Relaxed crystal structures

VPt2Al3 (P4/mmm), relaxed in r2SCAN:
{"group": "P4/mmm", "cell": {"a": 2.803, "c": 11.021}, "sites": [["V", "1a", 0, 0, 0], ["Pt", "2g", 0, 0, 0.3379], ["Al", "1d", 0.5, 0.5, 0.5], ["Al", "2h", 0.5, 0.5, 0.1723]]}

VPt2Al3 (C2/m), relaxed in r2SCAN:
{"group": "C2/m", "cell": {"a": 7.852, "b": 4.174, "c": 5.386, "beta": 98.77}, "sites": [["V", "2a", 0, 0, 0], ["Pt", "4i", 0.3132, 0, 0.7037], ["Al", "2c", 0, 0, 0.5], ["Al", "4i", 0.3474, 0, 0.1951]]}

VPt2Al3 (Pmma), relaxed in r2SCAN:
{"group": "Pmma", "cell": {"a": 5.379, "b": 4.378, "c": 7.54}, "sites": [["V", "2a", 0, 0, 0], ["Pt", "2e", 0.25, 0, 0.3426], ["Pt", "2f", 0.25, 0.5, 0.821], ["Al", "2d", 0, 0.5, 0.5], ["Al", "2e", 0.25, 0, 0.6749], ["Al", "2f", 0.25, 0.5, 0.1559]]}

VPt2Al4 (R-3m), relaxed in r2SCAN:
{"group": "R-3m", "cell": {"a": 4.27, "c": 20.548}, "sites": [["V", "3a", 0, 0, 0], ["Al", "6c", 0, 0, 0.3848], ["Pt", "6c", 0, 0, 0.253], ["Al", "6c", 0, 0, 0.1301]]}

VPt2Al3 (R-3m), relaxed in r2SCAN:
{"group": "R-3m", "cell": {"a": 4.281, "c": 35.892}, "sites": [["V", "3a", 0, 0, 0], ["V", "3b", 0, 0, 0.5], ["Al", "6c", 0, 0, 0.3626], ["Pt", "6c", 0, 0, 0.7126], ["Al", "6c", 0, 0, 0.0741], ["Al", "6c", 0, 0, 0.7829], ["Pt", "6c", 0, 0, 0.1431]]}

VPt2Al3 (P-3m1), relaxed in r2SCAN:
{"group": "P-3m1", "cell": {"a": 4.235, "c": 77.853}, "sites": [["V", "1a", 0, 0, 0], ["V", "2d", "1/3", "2/3", 0.0109], ["Pt", "2d", "1/3", "2/3", 0.9771], ["V", "2c", 0, 0, 0.034], ["V", "2d", "1/3", "2/3", 0.0453], ["V", "2d", "1/3", "2/3", 0.9425], ["Pt", "2c", 0, 0, 0.068], ["Al", "2d", "1/3", "2/3", 0.0806], ["Al", "2c", 0, 0, 0.1002], ["Pt", "2d", "1/3", "2/3", 0.1129], ["Al", "2d", "1/3", "2/3", 0.8762], ["Pt", "2c", 0, 0, 0.1347], ["Al", "2d", "1/3", "2/3", 0.1474], ["Al", "2c", 0, 0, 0.1668], ["Pt", "2d", "1/3", "2/3", 0.1798], ["Al", "2d", "1/3", "2/3", 0.8122], ["V", "2c", 0, 0, 0.2013], ["Al", "2d", "1/3", "2/3", 0.2147], ["Pt", "2d", "1/3", "2/3", 0.7773], ["Al", "2c", 0, 0, 0.2357], ["Al", "2d", "1/3", "2/3", 0.7448], ["Pt", "2c", 0, 0, 0.2677], ["Al", "2d", "1/3", "2/3", 0.2787], ["Pt", "2d", "1/3", "2/3", 0.7104], ["Al", "2c", 0, 0, 0.3023], ["Al", "2d", "1/3", "2/3", 0.6783], ["Pt", "2c", 0, 0, 0.3347], ["Al", "2d", "1/3", "2/3", 0.3426], ["V", "2d", "1/3", "2/3", 0.6439], ["Al", "2c", 0, 0, 0.3696], ["Pt", "2d", "1/3", "2/3", 0.3776], ["Al", "2d", "1/3", "2/3", 0.6095], ["Al", "2d", "1/3", "2/3", 0.41], ["Pt", "2d", "1/3", "2/3", 0.5774], ["Al", "2c", 0, 0, 0.4335], ["Pt", "2d", "1/3", "2/3", 0.4446], ["Al", "2d", "1/3", "2/3", 0.5431], ["Al", "2d", "1/3", "2/3", 0.4765], ["Pt", "2d", "1/3", "2/3", 0.511], ["Al", "1b", 0, 0, 0.5]]}

VPt2Al3 (P212121), relaxed in r2SCAN:
{"group": "P2_12_12_1", "cell": {"a": 4.931, "b": 4.871, "c": 14.872}, "sites": [["Pt", "4a", 0.1047, 0.1397, 0.0449], ["V", "4a", 0.1662, 0.1273, 0.3804], ["Pt", "4a", 0.1506, 0.1839, 0.7215], ["Al", "4a", 0.8519, 0.8043, 0.2884], ["Al", "4a", 0.8865, 0.8675, 0.6118], ["Al", "4a", 0.8217, 0.8477, 0.9439]]}

VPt2Al3 (R-3m), relaxed in r2SCAN:
{"group": "R-3m", "cell": {"a": 4.241, "c": 88.568}, "sites": [["V", "3a", 0, 0, 0], ["V", "6c", 0, 0, 0.6759], ["Pt", "6c", 0, 0, 0.354], ["Al", "6c", 0, 0, 0.0312], ["Pt", "6c", 0, 0, 0.7069], ["Al", "6c", 0, 0, 0.3847], ["Al", "6c", 0, 0, 0.7352], ["Pt", "6c", 0, 0, 0.4132], ["Al", "6c", 0, 0, 0.0868], ["V", "6c", 0, 0, 0.7653], ["Al", "6c", 0, 0, 0.4439], ["Pt", "6c", 0, 0, 0.1174], ["Al", "6c", 0, 0, 0.7956], ["Al", "6c", 0, 0, 0.146], ["Pt", "6c", 0, 0, 0.8237], ["Al", "3b", 0, 0, 0.5]]}

VPt2Al3 (P-3m1), relaxed in r2SCAN:
{"group": "P-3m1", "cell": {"a": 4.233, "c": 41.571}, "sites": [["V", "1a", 0, 0, 0], ["V", "2d", "1/3", "2/3", 0.0207], ["V", "2d", "1/3", "2/3", 0.9595], ["Pt", "2c", 0, 0, 0.0634], ["Al", "2d", "1/3", "2/3", 0.0872], ["Pt", "2d", "1/3", "2/3", 0.8936], ["Al", "2c", 0, 0, 0.1293], ["Al", "2d", "1/3", "2/3", 0.8336], ["Pt", "2c", 0, 0, 0.1893], ["Al", "2d", "1/3", "2/3", 0.2102], ["Pt", "2d", "1/3", "2/3", 0.7696], ["Al", "2c", 0, 0, 0.2542], ["Al", "2d", "1/3", "2/3", 0.7095], ["Pt", "2c", 0, 0, 0.3148], ["Al", "2d", "1/3", "2/3", 0.3296], ["V", "2d", "1/3", "2/3", 0.645], ["Al", "2c", 0, 0, 0.3802], ["Pt", "2d", "1/3", "2/3", 0.395], ["Al", "2d", "1/3", "2/3", 0.5805], ["Al", "2d", "1/3", "2/3", 0.4559], ["Pt", "2d", "1/3", "2/3", 0.5205], ["Al", "1b", 0, 0, 0.5]]}

VPt2Al3 (R-3m), relaxed in r2SCAN:
{"group": "R-3m", "cell": {"a": 4.238, "c": 106.326}, "sites": [["Al", "6c", 0, 0, 0.3404], ["Pt", "6c", 0, 0, 0.6834], ["Al", "6c", 0, 0, 0.0225], ["V", "6c", 0, 0, 0.3656], ["Al", "6c", 0, 0, 0.7089], ["Pt", "6c", 0, 0, 0.048], ["Al", "6c", 0, 0, 0.3909], ["Al", "6c", 0, 0, 0.0717], ["Pt", "6c", 0, 0, 0.4144], ["Al", "6c", 0, 0, 0.7556], ["Pt", "6c", 0, 0, 0.0971], ["Al", "6c", 0, 0, 0.4393], ["Al", "6c", 0, 0, 0.1205], ["Pt", "6c", 0, 0, 0.4629], ["Al", "6c", 0, 0, 0.8033], ["Pt", "6c", 0, 0, 0.1462], ["V", "6c", 0, 0, 0.4888], ["V", "6c", 0, 0, 0.8292]]}

VPt2Al3 (P-3m1), relaxed in r2SCAN:
{"group": "P-3m1", "cell": {"a": 4.261, "c": 23.394}, "sites": [["Al", "2d", "1/3", "2/3", 0.0321], ["Pt", "2d", "1/3", "2/3", 0.924], ["Al", "2c", 0, 0, 0.1014], ["V", "2d", "1/3", "2/3", 0.1462], ["Al", "2d", "1/3", "2/3", 0.8085], ["Pt", "2c", 0, 0, 0.2172], ["Al", "2d", "1/3", "2/3", 0.2601], ["Al", "2c", 0, 0, 0.3256], ["Pt", "2d", "1/3", "2/3", 0.3663], ["Al", "2d", "1/3", "2/3", 0.5993], ["Pt", "2c", 0, 0, 0.4387], ["V", "2d", "1/3", "2/3", 0.4828]]}

VPt2Al3 (P21/m), relaxed in r2SCAN:
{"group": "P2_1/m", "cell": {"a": 7.317, "b": 4.235, "c": 23.568, "beta": 90.21}, "sites": [["V", "2e", 0.0722, 0.25, 0.4807], ["V", "2e", 0.4073, 0.25, 0.517], ["V", "2e", 0.7513, 0.25, 0.3295], ["V", "2e", 0.7561, 0.25, 0.4455], ["Pt", "2e", 0.0801, 0.25, 0.8178], ["Pt", "2e", 0.0806, 0.25, 0.2558], ["Pt", "2e", 0.0848, 0.25, 0.0363], ["Pt", "2e", 0.0891, 0.25, 0.5964], ["Pt", "2e", 0.4082, 0.25, 0.741], ["Pt", "2e", 0.4205, 0.25, 0.4052], ["Pt", "2e", 0.4171, 0.25, 0.9631], ["Pt", "2e", 0.4177, 0.25, 0.1846], ["Al", "2e", 0.0583, 0.25, 0.7036], ["Al", "2e", 0.0823, 0.25, 0.9234], ["Al", "2e", 0.0861, 0.25, 0.1415], ["Al", "2e", 0.0964, 0.25, 0.3661], ["Al", "2e", 0.403, 0.25, 0.2971], ["Al", "2e", 0.4168, 0.25, 0.8574], ["Al", "2e", 0.418, 0.25, 0.0773], ["Al", "2e", 0.4334, 0.25, 0.6325], ["Al", "2e", 0.7449, 0.25, 0.782], ["Al", "2e", 0.7496, 0.25, 0.0002], ["Al", "2e", 0.7508, 0.25, 0.2119], ["Al", "2e", 0.7526, 0.25, 0.5578]]}
